Relaxed structures from a DFT study of gaseous HfCpBr3; name: tribromo(cyclopentadienyl)hafnium

They can include metastable forms and fragments. An ion may have rearranged or come apart. Learned potentials proposed many of the starting structures.

The neutral form of HfCpBr3 (3 Br, 5 C, 5 H and 1 Hf atoms, singlet), relaxed in ωB97X-D3(BJ):
14
pbc="F F F"
Hf 1.103 -0.511 0.508
C -0.729 -0.546 -1.156
C -0.078 0.711 -1.281
C -0.303 1.441 -0.087
C -1.068 0.627 0.786
C -1.341 -0.598 0.118
H -0.726 -1.342 -1.901
H 0.507 1.045 -2.138
H 0.079 2.436 0.137
H -1.378 0.885 1.799
H -1.894 -1.44 0.532
Br 2.441 -1.816 -1.141
Br 2.691 1.182 1.418
Br 0.694 -2.075 2.405

The cation of HfCpBr3 (3 Br, 5 C, 5 H and 1 Hf atoms, charge +1, doublet), relaxed in ωB97X-D3(BJ):
14
pbc="F F F"
Hf 1.2 -0.5 0.645
C -0.582 -0.459 -1.258
C 0.024 0.85 -1.178
C -0.357 1.413 0.035
C -1.165 0.426 0.768
C -1.263 -0.72 -0.01
H -0.619 -1.09 -2.147
H 0.626 1.321 -1.956
H -0.113 2.416 0.389
H -1.614 0.585 1.75
H -1.798 -1.637 0.243
Br 1.804 -2.253 -0.972
Br 3.013 1.121 0.839
Br 0.842 -1.474 2.853

The anion of HfCpBr3 (3 Br, 5 C, 5 H and 1 Hf atoms, charge -1, doublet), relaxed in ωB97X-D3(BJ):
14
pbc="F F F"
Hf 1.1 -0.335 0.514
C -0.758 -0.54 -1.176
C -0.083 0.713 -1.292
C -0.305 1.44 -0.07
C -1.093 0.602 0.794
C -1.37 -0.607 0.087
H -0.725 -1.345 -1.91
H 0.474 1.059 -2.163
H 0.033 2.454 0.147
H -1.443 0.848 1.796
H -1.89 -1.472 0.496
Br 2.42 -1.929 -1.08
Br 2.907 1.231 1.471
Br 0.735 -2.118 2.386
